Relaxed structures: Immm Ti3B4(001) on Fm-3m TiN(100)

8 cells of Ti3B4(001) on 9 of TiN(100), with [1-10] along [011]; the film is strained by +4.7% and −2.5% in the plane and +0.4% along its normal. The learned potential PET-MAD placed the film on the substrate, for up to three pairs of terminations. DFT then relaxed up to 6 Å on each side of the interface, with the rest of the substrate held and the rest of the film rigid, and the same atoms of each slab alone.

The strained slab of Immm Ti3B4(001) alone (64 B and 48 Ti atoms), relaxed in r2SCAN+rVV10:
112
Lattice="8.9787 0 0 0 8.9787 0 0 0 25.6" pbc="T T F"
Ti 0.012 2.24 6.901
Ti 4.502 2.24 6.901
Ti 2.257 4.484 6.901
Ti 6.746 4.484 6.901
Ti 0.013 6.729 6.901
Ti 4.502 6.729 6.901
Ti 2.257 8.974 6.901
Ti 6.746 8.974 6.901
B 2.257 2.24 7.605
B 6.746 2.24 7.605
B 0.012 4.484 7.605
B 4.502 4.484 7.605
B 2.257 6.729 7.605
B 6.746 6.729 7.605
B 0.012 8.974 7.605
B 4.502 8.974 7.605
B 1.135 1.117 8.505
B 5.624 1.117 8.505
B 3.379 3.362 8.505
B 7.869 3.362 8.505
B 1.135 5.607 8.505
B 5.624 5.607 8.505
B 3.379 7.851 8.505
B 7.869 7.851 8.505
Ti 3.379 1.117 9.383
Ti 7.869 1.117 9.383
Ti 1.135 3.362 9.383
Ti 5.624 3.362 9.383
Ti 3.379 5.607 9.383
Ti 7.869 5.607 9.383
Ti 1.135 7.851 9.383
Ti 5.624 7.851 9.383
B 1.135 1.117 10.272
B 5.624 1.117 10.272
B 3.379 3.362 10.272
B 7.869 3.362 10.272
B 1.135 5.607 10.272
B 5.624 5.607 10.272
B 3.379 7.851 10.272
B 7.869 7.851 10.272
B 2.257 2.24 11.195
B 6.747 2.24 11.195
B 0.012 4.484 11.195
B 4.502 4.484 11.195
B 2.257 6.729 11.195
B 6.747 6.729 11.195
B 0.012 8.974 11.195
B 4.502 8.974 11.195
Ti 0.013 2.24 11.923
Ti 4.502 2.24 11.923
Ti 2.257 4.484 11.923
Ti 6.747 4.484 11.923
Ti 0.013 6.729 11.923
Ti 4.502 6.729 11.923
Ti 2.257 8.974 11.923
Ti 6.747 8.974 11.923
Ti 2.256 2.24 13.678
Ti 6.745 2.24 13.678
Ti 0.011 4.485 13.678
Ti 4.501 4.485 13.678
Ti 2.256 6.729 13.678
Ti 6.745 6.729 13.678
Ti 0.011 8.974 13.678
Ti 4.501 8.974 13.678
B 0.013 2.239 14.427
B 4.502 2.239 14.427
B 2.257 4.484 14.427
B 6.747 4.484 14.427
B 0.013 6.729 14.427
B 4.502 6.729 14.427
B 2.257 8.973 14.427
B 6.747 8.973 14.427
B 3.38 1.118 15.342
B 7.869 1.118 15.342
B 1.135 3.362 15.342
B 5.625 3.362 15.342
B 3.38 5.607 15.342
B 7.869 5.607 15.342
B 1.135 7.852 15.342
B 5.625 7.852 15.342
Ti 1.135 1.116 16.232
Ti 5.624 1.116 16.232
Ti 3.38 3.361 16.232
Ti 7.869 3.361 16.232
Ti 1.135 5.606 16.232
Ti 5.624 5.606 16.232
Ti 3.38 7.851 16.232
Ti 7.869 7.851 16.232
B 3.379 1.116 17.103
B 7.869 1.116 17.103
B 1.134 3.361 17.103
B 5.624 3.361 17.103
B 3.379 5.606 17.103
B 7.869 5.606 17.103
B 1.134 7.85 17.103
B 5.624 7.85 17.103
B 0.013 2.24 18.035
B 4.502 2.24 18.035
B 2.257 4.484 18.035
B 6.747 4.484 18.035
B 0.013 6.729 18.035
B 4.502 6.729 18.035
B 2.257 8.974 18.035
B 6.747 8.974 18.035
Ti 2.256 2.24 18.718
Ti 6.745 2.24 18.718
Ti 0.011 4.485 18.718
Ti 4.501 4.485 18.718
Ti 2.256 6.73 18.718
Ti 6.745 6.73 18.718
Ti 0.011 8.974 18.718
Ti 4.501 8.974 18.718
